Relaxed structures from a DFT study of SiI2CH2CHCH2 adsorbed on Si-terminated IrSi(011) (axes b < a < c)

They can include metastable forms and reference structures, such as a clean host or a free molecule. Learned potentials proposed many of the starting structures, and made any amorphous part.

A slab (C3H5I2Ir48Si49), relaxed in rev-vdW-DF2 with the first 48 atoms held:
107
Lattice="13.176 0 0 -5.5698 11.9409 0 0 0 25" pbc="T T F"
Si 6.923 2.416 6
Si -0.296 2.818 6
Si 2.237 5.401 6
Si 8.194 5.803 6
Si -2.449 8.386 6
Si 3.507 8.788 6
Si 6.04 11.371 6
Si -1.179 11.774 6
Ir 0.398 0.6 6.788
Ir 4.62 2.107 6.788
Ir 8.888 3.585 6.788
Ir -0.066 5.092 6.788
Ir 4.201 6.571 6.788
Ir 8.423 8.078 6.788
Ir -0.485 9.556 6.788
Ir 3.737 11.063 6.788
Ir 6.696 0.194 7.05
Ir 10.963 1.672 7.05
Ir 2.009 3.179 7.05
Ir 6.277 4.657 7.05
Ir -2.677 6.164 7.05
Ir 1.59 7.643 7.05
Ir 5.812 9.15 7.05
Ir -3.096 10.628 7.05
Si 2.703 0.961 7.837
Si 8.66 1.364 7.837
Si 11.193 3.947 7.837
Si 3.973 4.349 7.837
Si 6.506 6.932 7.837
Si -0.713 7.334 7.837
Si 1.82 9.917 7.837
Si 7.777 10.319 7.837
Si 12.434 0.724 8.916
Si 5.215 1.126 8.916
Si 7.747 3.709 8.916
Si 0.528 4.111 8.916
Si 3.061 6.694 8.916
Si 9.018 7.096 8.916
Si -1.625 9.68 8.916
Si 4.331 10.082 8.916
Ir 10.131 0.415 9.704
Ir 1.222 1.894 9.704
Ir 5.444 3.401 9.704
Ir 9.712 4.879 9.704
Ir 0.758 6.386 9.704
Ir 5.025 7.864 9.704
Ir -3.929 9.371 9.704
Ir 0.339 10.849 9.704
Ir -1.855 7.493 9.845
Ir 7.525 1.498 9.907
Ir 2.836 4.499 9.902
Ir 7.109 5.953 9.912
Ir 2.414 8.937 9.919
Ir 6.634 10.459 9.896
Ir -2.264 11.929 9.92
Ir 11.772 2.931 9.954
Si -1.175 5.271 10.581
Si 3.527 2.274 10.722
Si 4.81 5.638 10.742
Si 7.312 8.244 10.711
Si 2.629 11.222 10.743
Si 9.475 2.659 10.776
Si 0.136 8.592 10.78
Si -4.571 11.591 10.768
Si 0.112 2.072 11.845
Si -3.241 8.493 11.848
Si 6.193 2.506 11.889
Si 8.605 5.106 11.919
Si 3.858 8.114 11.892
Si -0.784 11.059 11.891
Si 5.257 11.487 11.894
Si 1.402 5.533 11.954
Ir -2.537 6.256 12.303
Ir 2.156 3.267 12.531
Ir -0.511 4.271 12.535
Ir 5.95 9.251 12.539
Ir 6.832 0.271 12.57
Ir 6.301 4.841 12.592
Ir -3.081 10.8 12.617
Ir 1.573 7.804 12.662
Ir 4.219 1.347 12.778
Ir 11.028 1.841 12.816
Ir 3.677 5.863 12.81
Ir 7.986 7.314 12.769
Ir -1.03 8.798 12.815
Ir 3.31 10.323 12.808
Ir 8.429 2.923 12.858
Ir 7.519 11.841 12.885
Si 1.922 1.066 13.398
Si 4.413 3.626 13.378
Si 5.654 7.04 13.397
Si 8.221 9.569 13.398
Si 0.952 9.986 13.442
Si 9.027 0.648 13.501
Si 10.473 4.231 13.627
Si -0.513 6.462 13.661
Si 11.43 1.762 15.074
C -2.014 4.624 15.432
C -1.109 5.911 15.437
H -0.173 3.467 15.6
H -1.679 6.773 15.824
C -1.233 3.383 15.918
H 10.303 4.79 16.104
H -0.255 5.76 16.118
I 12.856 0.004 16.212
I 9.105 1.087 16.226
H -1.238 3.276 17.015

A slab (C3H5I2Ir48Si49), relaxed in rev-vdW-DF2 with the first 48 atoms held:
107
Lattice="13.176 0 0 -5.5698 11.9409 0 0 0 25" pbc="T T F"
Si 6.923 2.416 6
Si -0.296 2.818 6
Si 2.237 5.401 6
Si 8.194 5.803 6
Si -2.449 8.386 6
Si 3.507 8.788 6
Si 6.04 11.371 6
Si -1.179 11.774 6
Ir 0.398 0.6 6.788
Ir 4.62 2.107 6.788
Ir 8.888 3.585 6.788
Ir -0.066 5.092 6.788
Ir 4.201 6.571 6.788
Ir 8.423 8.078 6.788
Ir -0.485 9.556 6.788
Ir 3.737 11.063 6.788
Ir 6.696 0.194 7.05
Ir 10.963 1.672 7.05
Ir 2.009 3.179 7.05
Ir 6.277 4.657 7.05
Ir -2.677 6.164 7.05
Ir 1.59 7.643 7.05
Ir 5.812 9.15 7.05
Ir -3.096 10.628 7.05
Si 2.703 0.961 7.837
Si 8.66 1.364 7.837
Si 11.193 3.947 7.837
Si 3.973 4.349 7.837
Si 6.506 6.932 7.837
Si -0.713 7.334 7.837
Si 1.82 9.917 7.837
Si 7.777 10.319 7.837
Si 12.434 0.724 8.916
Si 5.215 1.126 8.916
Si 7.747 3.709 8.916
Si 0.528 4.111 8.916
Si 3.061 6.694 8.916
Si 9.018 7.096 8.916
Si -1.625 9.68 8.916
Si 4.331 10.082 8.916
Ir 10.131 0.415 9.704
Ir 1.222 1.894 9.704
Ir 5.444 3.401 9.704
Ir 9.712 4.879 9.704
Ir 0.758 6.386 9.704
Ir 5.025 7.864 9.704
Ir -3.929 9.371 9.704
Ir 0.339 10.849 9.704
Ir 7.521 1.503 9.911
Ir -1.374 2.971 9.899
Ir 2.835 4.485 9.907
Ir 7.1 5.944 9.896
Ir -1.851 7.475 9.904
Ir -2.248 11.924 9.883
Ir 2.438 8.977 9.952
Ir 6.659 10.469 10.005
Si 3.509 2.262 10.735
Si 9.484 2.671 10.716
Si -1.174 5.255 10.711
Si 4.811 5.633 10.733
Si 7.337 8.217 10.713
Si 0.136 8.613 10.735
Si 2.612 11.237 10.742
Si -4.505 11.616 10.713
Si 5.178 11.376 11.818
Si 0.118 2.036 11.9
Si 6.102 2.445 11.891
Si 8.557 5.112 11.873
Si 1.433 5.443 11.874
Si 3.893 8.086 11.886
Si -3.284 8.458 11.891
Si -0.798 11.044 11.869
Ir 10.92 1.813 12.486
Ir 2.135 3.21 12.541
Ir -2.542 6.226 12.528
Ir -3.12 10.815 12.511
Ir 6.848 0.218 12.571
Ir 6.254 4.784 12.572
Ir 1.589 7.794 12.594
Ir 7.335 11.708 12.746
Ir 4.162 1.271 12.775
Ir 8.34 2.869 12.787
Ir -0.511 4.268 12.752
Ir 3.655 5.815 12.782
Ir 7.965 7.295 12.752
Ir -1.036 8.805 12.776
Ir 5.894 9.185 12.766
Ir 3.324 10.284 13.008
Si 9.048 0.68 13.418
Si 4.36 3.558 13.409
Si 10.332 4.024 13.367
Si -0.299 6.558 13.394
Si 5.639 6.936 13.427
Si 0.926 9.962 13.446
Si 1.849 0.98 13.606
Si 8.271 9.555 13.577
H 12.192 1.509 14.655
Si 5.101 10.249 14.68
C 12.695 0.536 14.77
C 0.941 0.814 15.283
C 6.19 11.561 15.579
H -4.198 11.882 15.8
H 1.004 1.69 15.948
I 8.86 8.874 15.949
H 6.786 10.894 16.228
H 11.114 0.212 16.255
I 4.138 8.913 16.562

A slab (C3H5I2Ir48Si49), relaxed in rev-vdW-DF2 with the first 48 atoms held:
107
Lattice="13.176 0 0 -5.5698 11.9409 0 0 0 25" pbc="T T F"
Si 6.923 2.416 6
Si -0.296 2.818 6
Si 2.237 5.401 6
Si 8.194 5.803 6
Si -2.449 8.386 6
Si 3.507 8.788 6
Si 6.04 11.371 6
Si -1.179 11.774 6
Ir 0.398 0.6 6.788
Ir 4.62 2.107 6.788
Ir 8.888 3.585 6.788
Ir -0.066 5.092 6.788
Ir 4.201 6.571 6.788
Ir 8.423 8.078 6.788
Ir -0.485 9.556 6.788
Ir 3.737 11.063 6.788
Ir 6.696 0.194 7.05
Ir 10.963 1.672 7.05
Ir 2.009 3.179 7.05
Ir 6.277 4.657 7.05
Ir -2.677 6.164 7.05
Ir 1.59 7.643 7.05
Ir 5.812 9.15 7.05
Ir -3.096 10.628 7.05
Si 2.703 0.961 7.837
Si 8.66 1.364 7.837
Si 11.193 3.947 7.837
Si 3.973 4.349 7.837
Si 6.506 6.932 7.837
Si -0.713 7.334 7.837
Si 1.82 9.917 7.837
Si 7.777 10.319 7.837
Si 12.434 0.724 8.916
Si 5.215 1.126 8.916
Si 7.747 3.709 8.916
Si 0.528 4.111 8.916
Si 3.061 6.694 8.916
Si 9.018 7.096 8.916
Si -1.625 9.68 8.916
Si 4.331 10.082 8.916
Ir 10.131 0.415 9.704
Ir 1.222 1.894 9.704
Ir 5.444 3.401 9.704
Ir 9.712 4.879 9.704
Ir 0.758 6.386 9.704
Ir 5.025 7.864 9.704
Ir -3.929 9.371 9.704
Ir 0.339 10.849 9.704
Ir 7.523 1.501 9.9
Ir -1.375 2.975 9.902
Ir 2.837 4.482 9.907
Ir 7.111 5.964 9.918
Ir -1.849 7.472 9.904
Ir 2.417 8.949 9.919
Ir 6.677 10.502 9.993
Ir -2.256 11.926 9.95
Si 9.488 2.662 10.725
Si -1.171 5.252 10.72
Si 4.816 5.633 10.741
Si 7.31 8.241 10.733
Si 2.626 11.223 10.742
Si -4.52 11.645 10.731
Si 3.516 2.272 10.771
Si 0.112 8.62 10.775
Si -0.766 11.091 11.841
Si 0.136 2.092 11.883
Si 6.133 2.51 11.877
Si 8.589 5.113 11.876
Si 1.449 5.468 11.862
Si 3.881 8.092 11.881
Si -3.221 8.458 11.857
Si 5.194 11.41 11.867
Ir 10.952 1.832 12.508
Ir 6.862 0.292 12.555
Ir 2.159 3.26 12.588
Ir 6.285 4.835 12.6
Ir -2.513 6.247 12.55
Ir 1.581 7.804 12.605
Ir 5.917 9.191 12.591
Ir -3.044 10.786 12.704
Ir 4.209 1.341 12.844
Ir 8.367 2.877 12.807
Ir -0.495 4.288 12.779
Ir 3.666 5.845 12.791
Ir 8.001 7.305 12.784
Ir 3.296 10.289 12.827
Ir 7.384 11.771 12.787
Ir -0.996 8.855 12.901
Si 9.093 0.641 13.422
Si 4.396 3.636 13.424
Si 10.355 4.03 13.385
Si -0.263 6.564 13.398
Si 5.638 7.006 13.42
Si 8.156 9.57 13.364
Si 1.001 10.001 13.41
Si 1.876 1.096 13.587
C -0.257 0.632 14.824
H 12.381 1.587 14.81
Si -2.534 10.672 14.966
H 6.744 11.814 15.346
C 1.155 0.801 15.357
I 5.019 0.272 15.644
H 1.266 1.691 15.996
I -2.016 8.468 16.078
C -3.863 11.484 16.051
H -4.662 10.733 16.205
H -3.44 11.716 17.039

A slab (C3H5I2Ir48Si49), relaxed in rev-vdW-DF2 with the first 48 atoms held:
107
Lattice="13.176 0 0 -5.5698 11.9409 0 0 0 25" pbc="T T F"
Si 6.923 2.416 6
Si -0.296 2.818 6
Si 2.237 5.401 6
Si 8.194 5.803 6
Si -2.449 8.386 6
Si 3.507 8.788 6
Si 6.04 11.371 6
Si -1.179 11.774 6
Ir 0.398 0.6 6.788
Ir 4.62 2.107 6.788
Ir 8.888 3.585 6.788
Ir -0.066 5.092 6.788
Ir 4.201 6.571 6.788
Ir 8.423 8.078 6.788
Ir -0.485 9.556 6.788
Ir 3.737 11.063 6.788
Ir 6.696 0.194 7.05
Ir 10.963 1.672 7.05
Ir 2.009 3.179 7.05
Ir 6.277 4.657 7.05
Ir -2.677 6.164 7.05
Ir 1.59 7.643 7.05
Ir 5.812 9.15 7.05
Ir -3.096 10.628 7.05
Si 2.703 0.961 7.837
Si 8.66 1.364 7.837
Si 11.193 3.947 7.837
Si 3.973 4.349 7.837
Si 6.506 6.932 7.837
Si -0.713 7.334 7.837
Si 1.82 9.917 7.837
Si 7.777 10.319 7.837
Si 12.434 0.724 8.916
Si 5.215 1.126 8.916
Si 7.747 3.709 8.916
Si 0.528 4.111 8.916
Si 3.061 6.694 8.916
Si 9.018 7.096 8.916
Si -1.625 9.68 8.916
Si 4.331 10.082 8.916
Ir 10.131 0.415 9.704
Ir 1.222 1.894 9.704
Ir 5.444 3.401 9.704
Ir 9.712 4.879 9.704
Ir 0.758 6.386 9.704
Ir 5.025 7.864 9.704
Ir -3.929 9.371 9.704
Ir 0.339 10.849 9.704
Ir 7.518 1.493 9.902
Ir 2.838 4.486 9.908
Ir 7.12 5.965 9.906
Ir 2.43 8.945 9.906
Ir 6.636 10.462 9.905
Ir -2.257 11.936 9.911
Ir -1.382 2.969 9.966
Ir -1.851 7.473 9.969
Si 9.51 2.642 10.715
Si -1.199 5.274 10.745
Si 4.821 5.638 10.728
Si 7.317 8.245 10.74
Si 0.153 8.627 10.734
Si 2.632 11.23 10.745
Si -4.549 11.604 10.725
Si 3.507 2.269 10.757
Si 0.137 2.146 11.871
Si 6.121 2.477 11.871
Si 8.656 5.133 11.885
Si 1.464 5.483 11.873
Si 3.929 8.12 11.878
Si -3.225 8.471 11.886
Si -0.776 11.097 11.89
Si 5.251 11.513 11.9
Ir 6.32 4.819 12.544
Ir 6.844 0.276 12.588
Ir 2.174 3.284 12.594
Ir 1.639 7.829 12.582
Ir 5.966 9.256 12.58
Ir -3.081 10.805 12.581
Ir 8.369 2.826 12.721
Ir 4.193 1.343 12.829
Ir 11.08 1.87 12.845
Ir -0.496 4.347 12.761
Ir 3.709 5.862 12.796
Ir -2.562 6.3 12.792
Ir 7.993 7.322 12.805
Ir -0.979 8.839 12.78
Ir 3.327 10.319 12.794
Ir 7.51 11.82 12.772
Si 4.43 3.631 13.417
Si -0.219 6.6 13.383
Si 5.672 7.026 13.392
Si 8.222 9.599 13.415
Si 0.984 10.014 13.414
Si 9.077 0.641 13.518
Si 1.865 1.06 13.456
Si 10.263 4.053 13.511
C 10.347 6.03 15.009
Si 11.583 2.098 15.091
H 9.427 6.58 15.245
C 10.212 4.529 15.335
H -1.982 6.514 15.513
H 9.244 4.297 15.805
H -0.854 4.286 15.87
C 11.354 3.775 16.024
I 9.687 0.588 16.247
I 0.602 1.229 16.167
H 11.212 3.631 17.108

A slab (C3H5I2Ir48Si49), relaxed in rev-vdW-DF2 with the first 48 atoms held:
107
Lattice="13.176 0 0 -5.5698 11.9409 0 0 0 25" pbc="T T F"
Si 6.923 2.416 6
Si -0.296 2.818 6
Si 2.237 5.401 6
Si 8.194 5.803 6
Si -2.449 8.386 6
Si 3.507 8.788 6
Si 6.04 11.371 6
Si -1.179 11.774 6
Ir 0.398 0.6 6.788
Ir 4.62 2.107 6.788
Ir 8.888 3.585 6.788
Ir -0.066 5.092 6.788
Ir 4.201 6.571 6.788
Ir 8.423 8.078 6.788
Ir -0.485 9.556 6.788
Ir 3.737 11.063 6.788
Ir 6.696 0.194 7.05
Ir 10.963 1.672 7.05
Ir 2.009 3.179 7.05
Ir 6.277 4.657 7.05
Ir -2.677 6.164 7.05
Ir 1.59 7.643 7.05
Ir 5.812 9.15 7.05
Ir -3.096 10.628 7.05
Si 2.703 0.961 7.837
Si 8.66 1.364 7.837
Si 11.193 3.947 7.837
Si 3.973 4.349 7.837
Si 6.506 6.932 7.837
Si -0.713 7.334 7.837
Si 1.82 9.917 7.837
Si 7.777 10.319 7.837
Si 12.434 0.724 8.916
Si 5.215 1.126 8.916
Si 7.747 3.709 8.916
Si 0.528 4.111 8.916
Si 3.061 6.694 8.916
Si 9.018 7.096 8.916
Si -1.625 9.68 8.916
Si 4.331 10.082 8.916
Ir 10.131 0.415 9.704
Ir 1.222 1.894 9.704
Ir 5.444 3.401 9.704
Ir 9.712 4.879 9.704
Ir 0.758 6.386 9.704
Ir 5.025 7.864 9.704
Ir -3.929 9.371 9.704
Ir 0.339 10.849 9.704
Ir 2.833 4.484 9.911
Ir 7.112 5.956 9.885
Ir -1.852 7.478 9.894
Ir 2.424 8.946 9.907
Ir 6.637 10.467 9.905
Ir -2.261 11.931 9.914
Ir 7.552 1.544 9.975
Ir -1.37 2.971 9.97
Si 3.498 2.271 10.743
Si -1.176 5.273 10.716
Si 4.808 5.639 10.721
Si 7.311 8.241 10.718
Si 0.126 8.625 10.734
Si 2.602 11.245 10.733
Si -4.559 11.607 10.737
Si 9.557 2.639 10.752
Si 0.08 2.121 11.895
Si 6.083 2.448 11.876
Si 8.576 5.063 11.862
Si 1.431 5.445 11.889
Si 3.89 8.053 11.87
Si -3.261 8.463 11.87
Si -0.787 11.069 11.888
Si 5.189 11.486 11.905
Ir 6.271 4.821 12.496
Ir -2.555 6.244 12.515
Ir 5.936 9.221 12.54
Ir 6.798 0.227 12.629
Ir 2.144 3.239 12.599
Ir 1.577 7.783 12.56
Ir -3.103 10.789 12.59
Ir 3.279 10.228 12.711
Ir 4.172 1.322 12.792
Ir 10.988 1.81 12.803
Ir 8.278 2.764 12.843
Ir -0.531 4.313 12.764
Ir 3.668 5.822 12.793
Ir 7.978 7.282 12.767
Ir -1.029 8.816 12.783
Ir 7.468 11.809 12.788
Si 1.838 1.031 13.423
Si 10.316 4.057 13.436
Si -0.307 6.581 13.398
Si 5.652 6.993 13.389
Si 8.185 9.562 13.388
Si 0.953 9.972 13.423
Si 4.411 3.606 13.471
Si 9.029 0.514 13.59
C 10.978 1.336 14.974
H 11.822 0.647 15.118
Si 7.914 2.863 15.121
C 9.652 0.667 15.374
H 11.193 2.264 15.521
H 4.254 11.622 15.836
I 9.391 4.866 16.017
I 5.555 3.318 16.149
C 8.653 1.475 16.211
H 7.808 0.821 16.491
H 9.09 1.884 17.137
